Relaxed crystal structures

Ge2(OH)Br (Cm), relaxed in r2SCAN+rVV10:
{"group": "Cm", "cell": {"a": 7.035, "b": 4.097, "c": 7.308, "beta": 92.38}, "sites": [["Ge", "2a", 0, 0, 0], ["Ge", "2a", 0.3391, 0, 0.0959], ["Br", "2a", 0.0068, 0, 0.6817], ["O", "2a", 0.3942, 0, 0.3374], ["H", "2a", 0.2871, 0, 0.416]]}

Ge2(OH)Br·H2O (Cm), relaxed in r2SCAN+rVV10:
{"group": "Cm", "cell": {"a": 7.201, "b": 4.136, "c": 8.466, "beta": 91.54}, "sites": [["Ge", "2a", 0, 0, 0], ["Ge", "2a", 0.3344, 0, 0.0801], ["Br", "2a", -0.0076, 0, 0.7275], ["O", "2a", 0.3272, 0, 0.2932], ["O", "2a", 0.6447, 0, 0.4208], ["H", "2a", 0.4584, 0, 0.3456], ["H", "4b", 0.7153, 0.1886, 0.3855]]}

Ge2HBr·2H2O (Cm), relaxed in r2SCAN+rVV10:
{"group": "Cm", "cell": {"a": 7.098, "b": 4.105, "c": 9.629, "beta": 89.13}, "sites": [["Ge", "2a", 0, 0, 0], ["Ge", "2a", 0.3321, 0, 0.07], ["Br", "2a", 0.0037, 0, 0.7554], ["H", "2a", 0.3295, 0, 0.2281], ["O", "2a", 0.6571, 0, 0.3759], ["O", "2a", 0.3328, 0, 0.4945], ["H", "2a", 0.4655, 0, 0.4542], ["H", "2a", 0.3412, 0, 0.5945], ["H", "4b", 0.7218, 0.1876, 0.4176]]}

GeBr·H2O (Cm), relaxed in r2SCAN+rVV10:
{"group": "Cm", "cell": {"a": 7.177, "b": 4.14, "c": 12.082, "beta": 99.34}, "sites": [["Ge", "2a", 0, 0, 0], ["Ge", "2a", 0.3492, 0, 0.0577], ["Br", "2a", -0.0491, 0, 0.803], ["Br", "2a", 0.4122, 0, 0.2506], ["O", "2a", 0.5096, 0, 0.5009], ["O", "2a", 0.2154, 0, 0.5901], ["H", "2a", 0.338, 0, 0.5572], ["H", "2a", 0.2493, 0, 0.6706], ["H", "4b", 0.5861, 0.1875, 0.5306]]}

Ge4HBr3·2H2O (P1), relaxed in r2SCAN+rVV10:
{"group": "P1", "cell": {"a": 6.995, "b": 4.114, "c": 9.072, "alpha": 90.25, "beta": 94.59, "gamma": 90.06}, "sites": [["Ge", "1a", 0, 0, 0], ["Ge", "1a", 0.5022, 0.4984, -0.0673], ["Ge", "1a", 0.3521, -0.0011, 0.0242], ["Ge", "1a", 0.8297, 0.5002, 0.0516], ["Br", "1a", 1.0105, -0.0004, 0.7375], ["Br", "1a", 0.495, 0.4963, 0.677], ["Br", "1a", 0.4842, -0.0008, 0.2732], ["H", "1a", 0.7943, 0.4999, 0.2139], ["O", "1a", 1.0269, -0.0026, 0.3252], ["O", "1a", 0.8703, 0.4857, 0.4558], ["H", "1a", 0.9718, 0.1857, 0.3775], ["H", "1a", 0.1641, 0.0081, 0.3498], ["H", "1a", 0.9301, 0.6846, 0.4205], ["H", "1a", 0.8778, 0.4984, 0.5623]]}

YGe2OBr3 (P-3m1), relaxed in r2SCAN:
{"group": "P-3m1", "cell": {"a": 3.987, "c": 26.938}, "sites": [["Y", "2d", "1/3", "2/3", 0.0509], ["O", "2d", "2/3", "1/3", 0.0309], ["Br", "2c", 0, 0, 0.1198], ["Br", "2d", "2/3", "1/3", 0.243], ["Ge", "2d", "2/3", "1/3", 0.3288], ["Ge", "2d", "1/3", "2/3", 0.3565], ["Br", "2d", "1/3", "2/3", 0.4423]]}

(H3O)Ge2H2Br (P3m1), relaxed in r2SCAN+rVV10:
{"group": "P3m1", "cell": {"a": 4.125, "c": 9.03}, "sites": [["Ge", "1a", 0, 0, 0], ["Ge", "1b", "1/3", "2/3", 0.0754], ["H", "1a", 0, 0, 0.829], ["H", "1b", "1/3", "2/3", 0.2448], ["Br", "1c", "2/3", "1/3", 0.4709], ["O", "1b", "1/3", "2/3", 0.6739], ["H", "3d", 0.4607, 0.5393, 0.6215]]}

(H3O)Ge2HBr2 (P3m1), relaxed in r2SCAN+rVV10:
{"group": "P3m1", "cell": {"a": 4.157, "c": 10.737}, "sites": [["Ge", "1a", 0, 0, 0], ["Ge", "1b", "1/3", "2/3", 0.062], ["Br", "1a", 0, 0, 0.7823], ["H", "1b", "1/3", "2/3", 0.2049], ["Br", "1c", "2/3", "1/3", 0.3871], ["O", "1b", "1/3", "2/3", 0.5578], ["H", "3d", 0.4597, 0.5403, 0.5148]]}

(H3O)Ge2HBr2 (R3m), relaxed in r2SCAN+rVV10:
{"group": "R3m", "cell": {"a": 4.157, "c": 32.334}, "sites": [["Ge", "3a", 0, 0, 0], ["Ge", "3a", 0, 0, 0.3539], ["Br", "3a", 0, 0, 0.9277], ["H", "3a", 0, 0, 0.4013], ["Br", "3a", 0, 0, 0.1295], ["O", "3a", 0, 0, 0.5195], ["H", "9b", 0.8737, 0.1263, 0.5052]]}
